Relaxed structures: P63/mmc Nb2AlC(0001) on P63mc GaN(10-10)

2 cells of Nb2AlC(0001) on 1 of GaN(10-10), with [11-20] along [1-210]; the film is strained by +2.8% and −3.4% in the plane and +0.5% along its normal. The learned potential PET-MAD placed the film on the substrate, for up to three pairs of terminations. DFT then relaxed up to 6 Å on each side of the interface, with the rest of the substrate held and the rest of the film rigid, and the same atoms of each slab alone.

The interface (4 Al, 4 C, 14 Ga, 14 N and 8 Nb atoms), relaxed in r2SCAN+rVV10:
44
Lattice="3.1824 0 0 0 5.1828 0 0 0 44.8" pbc="T T F"
N 0.001 3.224 6.771
Ga 3.181 5.015 7.035
N 1.591 0.658 7.649
Ga 1.593 2.605 7.575
N 1.592 3.223 9.496
Ga 1.59 5.163 9.55
N 3.181 0.646 10.414
Ga 0.001 2.606 10.403
Ga 0 0 12.252
N 0 3.23 12.252
N 1.591 0.639 13.171
Ga 1.591 2.591 13.171
Ga 1.591 0 15.008
N 1.591 3.23 15.008
N 0 0.639 15.927
Ga 0 2.591 15.927
Ga 0 0 17.764
N 0 3.23 17.764
N 1.591 0.639 18.683
Ga 1.591 2.591 18.683
N 1.591 3.23 20.519
Ga 1.591 5.181 20.517
N 0 0.639 21.43
Ga 0 2.584 21.427
Ga 0 0.005 23.273
N 0 3.247 23.259
N 1.591 0.645 24.158
Ga 1.591 2.633 24.224
Nb 1.591 0.656 26.253
Nb 0 3.287 26.489
C 0 1.51 27.581
C 1.591 4.149 27.655
Nb 1.591 2.363 28.859
Nb 0 4.981 28.864
Al 1.591 0.607 31.113
Al 3.182 3.198 31.113
Nb 1.592 2.349 33.353
Nb 0.001 4.94 33.353
C 0 1.497 34.61
C 1.592 4.089 34.61
Nb 1.591 0.649 35.85
Nb 0 3.24 35.85
Al 1.596 2.406 38.071
Al 0.005 4.998 38.071

The strained slab of P63/mmc Nb2AlC(0001) alone (4 Al, 4 C and 8 Nb atoms), relaxed in r2SCAN+rVV10:
16
Lattice="3.1824 0 0 0 5.1828 0 0 0 25.6" pbc="T T F"
Nb 1.587 0.724 6.944
Nb 3.178 3.315 6.944
C 3.178 1.55 8.139
C 1.587 4.142 8.139
Nb 1.586 2.384 9.406
Nb 3.178 4.975 9.406
Al 1.586 0.623 11.663
Al 3.177 3.214 11.663
Nb 1.587 2.365 13.903
Nb 3.178 4.956 13.903
C 3.178 1.513 15.16
C 1.587 4.105 15.16
Nb 1.586 0.665 16.4
Nb 3.177 3.256 16.4
Al 1.591 2.422 18.621
Al 3.182 5.014 18.621

The interface (4 Al, 4 C, 14 Ga, 14 N and 8 Nb atoms), relaxed in r2SCAN+rVV10:
44
Lattice="3.1824 0 0 0 5.1828 0 0 0 44.8" pbc="T T F"
N 0.001 3.224 6.835
Ga 3.181 5.015 7.099
Ga 1.593 2.605 7.64
N 1.591 0.658 7.714
N 1.592 3.223 9.56
Ga 1.59 5.163 9.614
N 3.181 0.646 10.478
Ga 0.001 2.606 10.468
Ga 0 0 12.317
N 0 3.23 12.317
N 1.591 0.639 13.235
Ga 1.591 2.591 13.235
Ga 1.591 0 15.073
N 1.591 3.23 15.073
N 0 0.639 15.991
Ga 0 2.591 15.991
Ga 0 0 17.829
N 0 3.23 17.829
N 1.591 0.639 18.747
Ga 1.591 2.591 18.747
N 1.599 3.232 20.568
Ga 1.594 5.182 20.59
N 0.002 0.638 21.524
Ga 0.009 2.588 21.468
N 0.022 3.238 23.28
Ga 0.001 0.003 23.373
N 1.589 0.635 24.326
Ga 1.613 2.623 24.264
Al 1.57 0.381 26.213
Al 3.123 3.111 26.463
Nb 3.143 4.892 28.513
Nb 1.542 2.271 28.617
C 3.136 1.435 29.826
C 1.549 4.036 29.799
Nb 1.548 0.589 31.065
Nb 3.139 3.195 31.067
Al 1.549 2.371 33.311
Al 3.14 4.962 33.311
Nb 1.549 0.622 35.554
Nb 3.14 3.213 35.554
C 3.138 1.465 36.819
C 1.547 4.057 36.819
Nb 1.546 2.311 37.996
Nb 3.137 4.902 37.996

The strained slab of P63/mmc Nb2AlC(0001) alone (4 Al, 4 C and 8 Nb atoms), relaxed in r2SCAN+rVV10:
16
Lattice="3.1824 0 0 0 5.1828 0 0 0 25.6" pbc="T T F"
Al 1.569 0.477 6.964
Al 3.16 3.069 6.965
Nb 1.567 2.23 9.193
Nb 3.159 4.822 9.193
C 3.159 1.389 10.444
C 1.568 3.98 10.444
Nb 1.568 0.541 11.696
Nb 3.159 3.132 11.696
Al 1.568 2.304 13.937
Al 3.159 4.895 13.937
Nb 1.569 0.555 16.179
Nb 3.16 3.146 16.179
C 3.158 1.399 17.445
C 1.567 3.99 17.445
Nb 1.566 2.244 18.621
Nb 3.157 4.835 18.621
